Relaxed structures from a DFT study of the Σ3 (110)/(114)[1-10] asymmetric tilt grain boundary in bcc Nb

They can include metastable forms and reference structures, such as a clean host or a free molecule. Learned potentials proposed many of the starting structures, and made any amorphous part.

One form of the boundary (Nb39), relaxed in r2SCAN:
{"group": "C2/m", "cell": {"a": 9.91, "b": 4.672, "c": 30.724, "beta": 95.17}, "sites": [["Nb", "2a", 0, 0, 0], ["Nb", "4i", 0.0385, 0, 0.2993], ["Nb", "4i", 0.0408, 0.5, 0.9482], ["Nb", "4i", 0.0565, 0.5, 0.2301], ["Nb", "4i", 0.0669, 0.5, 0.3868], ["Nb", "4i", 0.0743, 0, 0.4614], ["Nb", "4i", 0.0859, 0, 0.8986], ["Nb", "4i", 0.0919, 0.5, 0.5383], ["Nb", "4i", 0.0975, 0, 0.1766], ["Nb", "4i", 0.1028, 0.5, 0.682], ["Nb", "4i", 0.1094, 0, 0.6157], ["Nb", "4i", 0.1268, 0.5, 0.8464], ["Nb", "4i", 0.145, 0.5, 0.1272], ["Nb", "4i", 0.1694, 0, 0.7957], ["Nb", "4i", 0.1884, 0, 0.0759], ["Nb", "4i", 0.2169, 0.5, 0.3064], ["Nb", "4i", 0.2227, 0, 0.3855], ["Nb", "4i", 0.2276, 0.5, 0.0248], ["Nb", "4i", 0.2312, 0.5, 0.7543], ["Nb", "4i", 0.2432, 0.5, 0.4626]]}

One form of the boundary (Nb113), relaxed in r2SCAN:
113
Lattice="11.6794 4.9551 -0.0047 -2.3359 4.9551 0.0029 2.8458 1.4282 29.633" pbc="T T T"
Nb 1.243 2.47 0
Nb 5.84 2.478 0
Nb -1.15 4.125 0.019
Nb 3.572 4.112 0.029
Nb 1.264 5.753 0.017
Nb 8.085 7.45 0.001
Nb 10.483 7.473 2.244
Nb 1.214 0.862 2.253
Nb 1.27 4.138 2.335
Nb 8.082 5.82 2.317
Nb 8.093 9.15 2.263
Nb 3.588 2.452 2.43
Nb 5.816 4.14 2.395
Nb 3.543 5.77 2.418
Nb 5.794 7.449 2.375
Nb -1.195 4.32 4.424
Nb 1.165 2.58 4.543
Nb 10.462 5.885 4.535
Nb 8.111 7.548 4.639
Nb 8.171 4.196 4.716
Nb 3.577 7.485 4.729
Nb 1.27 5.764 4.829
Nb 5.854 5.78 4.814
Nb 3.542 4.035 4.851
Nb 10.502 7.901 6.532
Nb 1.215 1.175 6.782
Nb 8.261 5.998 6.937
Nb 3.603 6.06 6.864
Nb 8.179 9.297 7.075
Nb 5.977 4.211 7.224
Nb 1.306 4.198 7.293
Nb 5.965 7.521 7.287
Nb 3.628 2.079 8.014
Nb 10.733 6.779 8.688
Nb 3.643 4.765 9.011
Nb -0.943 4.75 9.064
Nb 8.312 4.77 9.183
Nb 6.002 2.678 9.576
Nb 8.269 7.635 9.696
Nb 1.468 2.588 9.767
Nb 5.982 5.457 10.408
Nb 1.411 5.364 10.499
Nb 10.735 5.298 10.739
Nb 3.766 3.151 11.249
Nb 5.991 8.178 11.323
Nb 10.762 8.131 11.395
Nb 3.757 5.943 11.996
Nb 1.458 0.968 12.138
Nb 8.323 5.977 12.105
Nb 6.053 3.744 12.824
Nb 1.463 3.7 12.878
Nb 8.373 8.701 12.922
Nb 1.452 6.462 13.619
Nb 6.056 6.504 13.629
Nb 10.732 6.525 13.703
Nb 3.793 4.267 14.39
Nb 10.748 9.268 14.434
Nb 8.383 4.334 14.463
Nb 1.425 2.08 15.201
Nb 3.791 7.014 15.171
Nb 8.381 7.081 15.244
Nb 1.441 4.823 15.931
Nb 6.117 4.844 16.005
Nb 10.722 4.886 16.015
Nb 3.8 2.647 16.712
Nb 6.12 7.604 16.81
Nb 10.71 7.648 16.756
Nb 3.85 5.371 17.529
Nb 10.715 10.38 17.496
Nb 8.417 5.405 17.638
Nb 1.411 3.217 18.239
Nb 6.182 3.17 18.311
Nb 8.407 8.197 18.385
Nb 1.438 6.05 18.895
Nb 10.763 5.984 19.135
Nb 6.192 5.891 19.226
Nb 3.905 3.713 19.938
Nb 10.705 8.76 19.867
Nb 6.172 8.67 20.058
Nb 3.861 6.578 20.451
Nb 8.531 6.583 20.623
Nb 13.116 6.598 20.57
Nb 1.44 4.569 20.946
Nb 8.546 9.269 21.62
Nb 6.209 3.827 22.347
Nb 10.867 7.15 22.341
Nb 6.196 7.137 22.41
Nb 3.994 2.051 22.559
Nb 3.913 5.35 22.697
Nb 8.571 5.288 22.77
Nb 10.959 10.173 22.852
Nb 1.672 3.447 23.102
Nb 6.319 5.568 24.82
Nb 10.903 5.584 24.805
Nb 8.632 7.313 24.783
Nb 8.596 3.863 24.905
Nb 4.002 7.152 24.918
Nb 4.062 3.8 24.995
Nb 1.712 5.463 25.099
Nb 11.009 8.768 25.091
Nb 13.369 7.028 25.21
Nb 8.63 5.578 27.216
Nb 6.357 7.208 27.239
Nb 8.586 8.896 27.204
Nb 6.379 3.899 27.26
Nb 4.092 5.528 27.317
Nb 10.903 7.21 27.299
Nb 4.08 2.198 27.371
Nb 1.69 3.875 27.39
Nb 10.96 10.486 27.381
Nb 10.91 5.595 29.617
Nb 8.602 7.236 29.605
Nb 13.324 7.223 29.615

The cleaved cell (Nb6), relaxed in r2SCAN:
6
Lattice="2.3359 1.6517 0 -2.3359 1.6517 0 0 0 27.0153" pbc="T T F"
Nb 0.003 1.654 7.761
Nb 0.003 0.002 10.008
Nb 0.003 1.654 12.342
Nb 0.003 0.002 14.673
Nb 0.003 1.654 17.007
Nb 0.003 0.002 19.254

The cleaved cell (Nb18), relaxed in r2SCAN:
18
Lattice="4.6718 0 0 2.3359 4.9551 0 0 0 27.0153" pbc="T T F"
Nb 4.669 2.361 7.178
Nb 2.333 0.29 7.788
Nb 2.333 3.083 8.453
Nb 4.669 0.933 9.27
Nb 4.669 3.701 9.959
Nb 2.333 1.536 10.792
Nb 2.333 4.341 11.583
Nb 4.669 2.203 12.38
Nb 2.333 0.003 13.087
Nb 2.333 2.754 13.928
Nb 4.669 0.554 14.636
Nb 4.669 3.371 15.432
Nb 2.333 1.221 16.223
Nb 2.333 4.011 17.057
Nb 4.669 1.824 17.746
Nb 4.669 4.629 18.562
Nb 2.333 2.467 19.228
Nb 4.669 0.396 19.838
